Relaxed structures: CdSe/Zn0.3125Mg0.6875Te on Zn0.3125Mg0.6875Te(110)

Each layer is strained to the substrate's lattice, and an alloy is one quasirandom cell.

Bulk CdSe, strained in its (110) plane (CdSe), relaxed in r2SCAN+rVV10:
{"group": "Imm2", "cell": {"a": 4.168, "b": 4.482, "c": 6.338}, "sites": [["Cd", "2a", 0, 0, 0.2571], ["Se", "2b", 0, 0.5, 0.4929]]}

A superlattice of the two layers (32 Cd, 22 Mg, 32 Se, 32 Te and 10 Zn atoms), relaxed in r2SCAN:
128
Lattice="8.9633 0 0 0 12.676 0 0 0 34.5905" pbc="T T T"
Se 2.235 4.638 0.924
Se 6.727 4.705 1.022
Cd 0.022 6.178 1.043
Cd 4.459 6.18 1.011
Se 2.242 11.085 1.03
Cd 0.015 12.603 1
Cd 4.472 12.594 1.044
Se 6.726 11.111 1.051
Se 8.96 1.543 3.124
Cd 2.239 3.034 3.07
Cd 6.717 3.035 3.114
Se 0.003 7.86 3.124
Se 4.475 7.851 3.108
Cd 2.241 9.366 3.094
Cd 6.718 9.361 3.09
Se 4.478 1.545 3.156
Se 2.236 4.696 5.174
Se 6.718 4.701 5.207
Cd 4.475 6.203 5.215
Cd 8.96 6.201 5.222
Se 2.236 11.031 5.192
Se 6.719 11.027 5.189
Cd 4.478 12.53 5.229
Cd 8.958 12.536 5.208
Se 4.476 1.526 7.315
Se 8.958 1.522 7.307
Cd 2.234 3.031 7.273
Cd 6.718 3.028 7.294
Se 4.475 7.87 7.304
Se 8.959 7.87 7.307
Cd 2.235 9.376 7.292
Cd 6.718 9.373 7.288
Se 2.235 4.694 9.372
Se 6.716 4.697 9.386
Cd 4.474 6.2 9.395
Cd 8.958 6.198 9.394
Se 2.234 11.036 9.391
Se 6.717 11.039 9.381
Cd 4.474 12.542 9.416
Cd 8.958 12.546 9.417
Se 4.474 1.537 11.506
Se 8.958 1.533 11.517
Cd 2.234 3.038 11.471
Cd 6.717 3.035 11.477
Se 4.475 7.851 11.498
Se 8.958 7.851 11.494
Cd 2.234 9.36 11.476
Cd 6.718 9.357 11.458
Se 2.232 11.06 13.544
Se 6.718 11.06 13.52
Se 2.234 4.677 13.585
Se 6.716 4.671 13.592
Cd 4.478 6.186 13.6
Cd 8.955 6.184 13.593
Cd 4.476 12.544 13.6
Cd 8.955 12.552 13.627
Se 4.476 7.935 15.64
Se 8.96 7.942 15.623
Cd 6.716 9.441 15.634
Se 4.469 1.481 15.738
Cd 2.235 2.996 15.676
Cd 6.715 2.994 15.691
Cd 2.239 9.442 15.661
Se -0.001 1.483 15.777
Mg 0.015 6.488 17.717
Mg 4.461 6.493 17.748
Zn 0.005 0.061 17.808
Zn 4.465 0.059 17.76
Te 2.235 4.833 17.829
Te 6.723 4.867 17.816
Te 6.717 11.277 17.791
Te 2.236 11.226 17.868
Te 4.485 1.596 19.922
Te 0.002 1.533 20.035
Mg 6.74 3.198 20.018
Te 0.082 8.088 20.001
Te 4.402 8.12 20.026
Zn 2.227 9.673 20.034
Mg 2.229 3.189 20.053
Mg 6.74 9.661 20.055
Mg 4.464 0.095 22.249
Mg 0.035 6.412 22.237
Mg 4.448 6.42 22.247
Te 2.179 11.191 22.209
Zn 0.046 0.089 22.277
Te 6.722 4.816 22.264
Te 6.806 11.285 22.298
Te 2.244 4.719 22.371
Te 0.087 1.587 24.504
Zn 2.236 3.168 24.541
Mg 6.741 3.195 24.528
Te 0.001 8.025 24.489
Te 4.486 8.051 24.489
Mg 2.229 9.648 24.521
Mg 6.739 9.661 24.531
Te 4.411 1.644 24.567
Zn 0.035 0.081 26.722
Zn 4.456 0.085 26.723
Te 2.235 4.748 26.682
Mg 0.033 6.428 26.735
Mg 4.449 6.434 26.736
Te 6.726 11.333 26.742
Te 6.728 4.847 26.757
Te 2.246 11.248 26.807
Te 0.007 1.542 28.948
Te 4.488 1.599 28.889
Mg 2.235 3.188 28.981
Mg 6.741 3.194 28.975
Te 0.086 8.105 28.951
Te 4.407 8.129 28.958
Zn 2.234 9.68 28.968
Mg 6.742 9.683 28.991
Zn 0.047 0.077 31.161
Mg 4.469 0.078 31.192
Te 6.726 4.846 31.201
Mg 0.036 6.439 31.184
Mg 4.455 6.445 31.18
Te 2.18 11.168 31.171
Te 2.247 4.754 31.285
Te 6.811 11.255 31.285
Te 0.081 1.647 33.331
Te 4.421 1.712 33.441
Zn 2.234 3.225 33.479
Mg 6.747 3.266 33.496
Te 0.002 7.989 33.471
Te 4.487 8.021 33.452
Mg 2.228 9.634 33.515
Mg 6.743 9.642 33.555
